Relaxed surfaces of AlCo2Fe2 (I4/mmm)

Miller indices refer to the conventional cell with roughly a = 2.9 Å, c = 14.2 Å. A slab's termination, or an adsorbate's site, needn't be the most stable one. Unless it was free, the lattice is the bulk crystal's, which may come from another functional.

A (105) slab (5 Al, 10 Co and 10 Fe atoms, net moment 39.6 μB), relaxed in RPBE:
25
Lattice="2.875 0 0 -1.4375 10.215 0 0 0 22.3714" pbc="T T F"
Fe 0 0.009 7.078
Fe 1.438 2.125 7.131
Al 1.438 6.153 7.073
Co 0 4.089 7.166
Co 0 8.245 7.176
Fe 1.438 0.086 9.131
Co 0 2.075 9.097
Fe 1.438 8.207 9.105
Al 1.438 4.161 9.166
Co 0 6.224 9.212
Co 0 0.051 11.131
Al 1.438 2.123 11.186
Co 0 4.195 11.24
Fe 1.438 6.19 11.177
Fe 0 8.271 11.194
Al 1.438 0.085 13.206
Fe 1.438 4.16 13.241
Co 1.438 8.238 13.16
Co 0 2.172 13.274
Fe 0 6.254 13.266
Co 0 0.158 15.205
Fe 1.438 2.121 15.24
Co 1.438 6.217 15.196
Fe 0 4.237 15.293
Al 0 8.308 15.299

A (105) slab with O added as an adsorbate (15 Al, 30 Co, 30 Fe and 1 O atoms, net moment 118.8 μB), relaxed in RPBE with the first 45 atoms held:
76
Lattice="8.6251 0 0 -1.4375 10.215 0 0 0 22.3714" pbc="T T F"
Fe 0 0.009 5.828
Fe 2.875 0.009 5.828
Fe 5.75 0.009 5.828
Al 1.438 6.153 5.823
Al 4.313 6.153 5.823
Al 7.188 6.153 5.823
Fe 1.438 2.125 5.881
Fe 4.313 2.125 5.881
Fe 7.188 2.125 5.881
Co 0 4.089 5.916
Co 2.875 4.089 5.916
Co 5.75 4.089 5.916
Co 0 8.245 5.926
Co 2.875 8.245 5.926
Co 5.75 8.245 5.926
Co 0 2.075 7.847
Co 2.875 2.075 7.847
Co 5.75 2.075 7.847
Fe 1.438 0.086 7.881
Fe 4.313 0.086 7.881
Fe 7.188 0.086 7.881
Al 1.438 4.161 7.916
Al 4.313 4.161 7.916
Al 7.188 4.161 7.916
Fe 1.438 8.207 7.855
Fe 4.313 8.207 7.855
Fe 7.188 8.207 7.855
Co 0 6.224 7.962
Co 2.875 6.224 7.962
Co 5.75 6.224 7.962
Co 0 0.051 9.881
Co 2.875 0.051 9.881
Co 5.75 0.051 9.881
Al 1.438 2.123 9.936
Al 4.313 2.123 9.936
Al 7.188 2.123 9.936
Fe 1.438 6.19 9.927
Fe 4.313 6.19 9.927
Fe 7.188 6.19 9.927
Fe 0 8.271 9.944
Fe 2.875 8.271 9.944
Fe 5.75 8.271 9.944
Co 0 4.195 9.99
Co 2.875 4.195 9.99
Co 5.75 4.195 9.99
Co 1.436 8.227 11.904
Co 4.315 8.234 11.904
Co 7.188 8.231 11.902
Al 1.438 0.09 11.964
Al 4.308 0.082 11.954
Al 7.192 0.083 11.953
Co 0.011 2.173 12.034
Co 2.864 2.174 12.035
Co 5.75 2.172 12.008
Fe 1.438 4.164 11.984
Fe 4.305 4.164 11.998
Fe 7.195 4.163 11.998
Fe -0.004 6.25 12.008
Fe 2.879 6.251 12.008
Fe 5.75 6.251 12.015
Co 5.753 0.134 13.945
Co 4.309 6.209 13.941
Co 7.193 6.209 13.94
Co 1.437 6.269 13.923
Co -0.002 0.147 13.953
Co 2.874 0.151 13.953
Fe 4.341 2.1 13.962
Fe 7.162 2.101 13.962
Fe 5.751 4.242 14.028
Al -0.004 8.309 14.037
Al 2.877 8.308 14.039
Al 5.753 8.295 14.042
Fe 1.435 2.07 14.086
Fe -0.016 4.209 14.099
Fe 2.893 4.209 14.098
O 1.44 3.645 15.191

A (105) slab with O added as an adsorbate (15 Al, 30 Co, 30 Fe and 1 O atoms, net moment 119 μB), relaxed in RPBE with the first 45 atoms held:
76
Lattice="8.6251 0 0 -1.4375 10.215 0 0 0 22.3714" pbc="T T F"
Fe 0 0.009 5.828
Fe 2.875 0.009 5.828
Fe 5.75 0.009 5.828
Al 1.438 6.153 5.823
Al 4.313 6.153 5.823
Al 7.188 6.153 5.823
Fe 1.438 2.125 5.881
Fe 4.313 2.125 5.881
Fe 7.188 2.125 5.881
Co 0 4.089 5.916
Co 2.875 4.089 5.916
Co 5.75 4.089 5.916
Co 0 8.245 5.926
Co 2.875 8.245 5.926
Co 5.75 8.245 5.926
Co 0 2.075 7.847
Co 2.875 2.075 7.847
Co 5.75 2.075 7.847
Fe 1.438 0.086 7.881
Fe 4.313 0.086 7.881
Fe 7.188 0.086 7.881
Al 1.438 4.161 7.916
Al 4.313 4.161 7.916
Al 7.188 4.161 7.916
Fe 1.438 8.207 7.855
Fe 4.313 8.207 7.855
Fe 7.188 8.207 7.855
Co 0 6.224 7.962
Co 2.875 6.224 7.962
Co 5.75 6.224 7.962
Co 0 0.051 9.881
Co 2.875 0.051 9.881
Co 5.75 0.051 9.881
Al 1.438 2.123 9.936
Al 4.313 2.123 9.936
Al 7.188 2.123 9.936
Fe 1.438 6.19 9.927
Fe 4.313 6.19 9.927
Fe 7.188 6.19 9.927
Fe 0 8.271 9.944
Fe 2.875 8.271 9.944
Fe 5.75 8.271 9.944
Co 0 4.195 9.99
Co 2.875 4.195 9.99
Co 5.75 4.195 9.99
Al 1.447 0.091 11.95
Co 1.441 8.237 11.904
Co 4.31 8.236 11.902
Co 7.188 8.248 11.908
Al 4.313 0.089 11.958
Al 7.179 0.091 11.951
Co 0 2.16 12.018
Co 2.866 2.168 12.029
Co 5.758 2.168 12.03
Fe 1.427 4.155 12.003
Fe 4.313 4.157 11.978
Fe 7.198 4.155 12.004
Fe -0.001 6.251 12.019
Fe 2.872 6.252 12.006
Fe 5.755 6.256 12.008
Co 0.002 0.094 13.925
Co 2.871 0.158 13.948
Co 5.753 0.159 13.949
Co 1.45 6.223 13.942
Co 4.309 6.234 13.934
Co 7.18 6.221 13.945
Fe 4.312 2.111 13.976
Fe 2.907 4.255 14.019
Fe 5.717 4.257 14.019
Al 0.008 8.297 14.036
Al 2.877 8.316 14.044
Al 5.742 8.303 14.038
Fe 1.458 2.12 14.059
Fe 7.169 2.12 14.059
Fe 0.004 4.309 14.142
O 0.001 2.666 15.164

A (105) slab with O added as an adsorbate (15 Al, 30 Co, 30 Fe and 1 O atoms, net moment 118 μB), relaxed in RPBE with the first 45 atoms held:
76
Lattice="8.6251 0 0 -1.4375 10.215 0 0 0 22.3714" pbc="T T F"
Fe 0 0.009 5.828
Fe 2.875 0.009 5.828
Fe 5.75 0.009 5.828
Al 1.438 6.153 5.823
Al 4.313 6.153 5.823
Al 7.188 6.153 5.823
Fe 1.438 2.125 5.881
Fe 4.313 2.125 5.881
Fe 7.188 2.125 5.881
Co 0 4.089 5.916
Co 2.875 4.089 5.916
Co 5.75 4.089 5.916
Co 0 8.245 5.926
Co 2.875 8.245 5.926
Co 5.75 8.245 5.926
Co 0 2.075 7.847
Co 2.875 2.075 7.847
Co 5.75 2.075 7.847
Fe 1.438 0.086 7.881
Fe 4.313 0.086 7.881
Fe 7.188 0.086 7.881
Al 1.438 4.161 7.916
Al 4.313 4.161 7.916
Al 7.188 4.161 7.916
Fe 1.438 8.207 7.855
Fe 4.313 8.207 7.855
Fe 7.188 8.207 7.855
Co 0 6.224 7.962
Co 2.875 6.224 7.962
Co 5.75 6.224 7.962
Co 0 0.051 9.881
Co 2.875 0.051 9.881
Co 5.75 0.051 9.881
Al 1.438 2.123 9.936
Al 4.313 2.123 9.936
Al 7.188 2.123 9.936
Fe 1.438 6.19 9.927
Fe 4.313 6.19 9.927
Fe 7.188 6.19 9.927
Fe 0 8.271 9.944
Fe 2.875 8.271 9.944
Fe 5.75 8.271 9.944
Co 0 4.195 9.99
Co 2.875 4.195 9.99
Co 5.75 4.195 9.99
Al 4.313 0.084 11.939
Co 1.44 8.237 11.905
Co 4.311 8.236 11.906
Co 7.188 8.256 11.929
Al 1.433 0.088 11.968
Al 7.193 0.087 11.97
Co 0 2.167 12.02
Co 2.874 2.169 12.014
Co 5.751 2.167 12.015
Fe 1.434 4.152 11.995
Fe 4.314 4.159 11.989
Fe 7.191 4.152 11.995
Fe 2.875 6.249 12.013
Fe -0.001 6.255 12.008
Fe 5.753 6.253 12.014
Co 2.912 0.132 13.93
Co 5.711 0.129 13.933
Co 1.432 6.194 13.94
Co 4.317 6.211 13.944
Co 7.192 6.184 13.938
Co 0.003 0.088 13.976
Fe 1.504 2.1 14.038
Fe 4.312 2.122 13.969
Fe 7.123 2.095 14.037
Fe 2.88 4.232 14.042
Fe 5.746 4.226 14.046
Al -0.003 8.285 14.035
Al 2.871 8.269 14.042
Al 5.758 8.286 14.04
Fe 0.001 4.252 14.069
O 0.002 1.647 15.094

A (105) slab (15 Al, 30 Co and 30 Fe atoms, net moment 118.9 μB), relaxed in RPBE with the first 45 atoms held:
75
Lattice="8.6251 0 0 -1.4375 10.215 0 0 0 22.3714" pbc="T T F"
Fe 0 0.009 5.828
Fe 2.875 0.009 5.828
Fe 5.75 0.009 5.828
Al 1.438 6.153 5.823
Al 4.313 6.153 5.823
Al 7.188 6.153 5.823
Fe 1.438 2.125 5.881
Fe 4.313 2.125 5.881
Fe 7.188 2.125 5.881
Co 0 4.089 5.916
Co 2.875 4.089 5.916
Co 5.75 4.089 5.916
Co 0 8.245 5.926
Co 2.875 8.245 5.926
Co 5.75 8.245 5.926
Co 0 2.075 7.847
Co 2.875 2.075 7.847
Co 5.75 2.075 7.847
Fe 1.438 0.086 7.881
Fe 4.313 0.086 7.881
Fe 7.188 0.086 7.881
Al 1.438 4.161 7.916
Al 4.313 4.161 7.916
Al 7.188 4.161 7.916
Fe 1.438 8.207 7.855
Fe 4.313 8.207 7.855
Fe 7.188 8.207 7.855
Co 0 6.224 7.962
Co 2.875 6.224 7.962
Co 5.75 6.224 7.962
Co 0 0.051 9.881
Co 2.875 0.051 9.881
Co 5.75 0.051 9.881
Al 1.438 2.123 9.936
Al 4.313 2.123 9.936
Al 7.188 2.123 9.936
Fe 1.438 6.19 9.927
Fe 4.313 6.19 9.927
Fe 7.188 6.19 9.927
Fe 0 8.271 9.944
Fe 2.875 8.271 9.944
Fe 5.75 8.271 9.944
Co 0 4.195 9.99
Co 2.875 4.195 9.99
Co 5.75 4.195 9.99
Co 1.438 8.236 11.909
Co 4.313 8.235 11.91
Co 7.188 8.235 11.91
Al 1.438 0.084 11.956
Al 4.313 0.084 11.955
Al 7.188 0.084 11.956
Co 0 2.169 12.022
Co 2.875 2.17 12.022
Co 5.75 2.17 12.022
Fe 1.438 4.158 11.991
Fe 4.312 4.159 11.99
Fe 7.188 4.159 11.99
Fe 0.001 6.252 12.016
Fe 2.875 6.252 12.016
Fe 5.75 6.252 12.014
Co 1.437 6.209 13.945
Co 4.314 6.211 13.944
Co 7.187 6.21 13.944
Co -0.001 0.153 13.955
Co 2.876 0.154 13.955
Co 5.75 0.152 13.955
Fe 1.438 2.118 13.99
Fe 4.313 2.117 13.99
Fe 7.187 2.117 13.99
Fe -0.001 4.232 14.044
Fe 2.877 4.233 14.044
Fe 5.751 4.232 14.044
Al 0.001 8.303 14.049
Al 2.874 8.302 14.049
Al 5.751 8.303 14.049
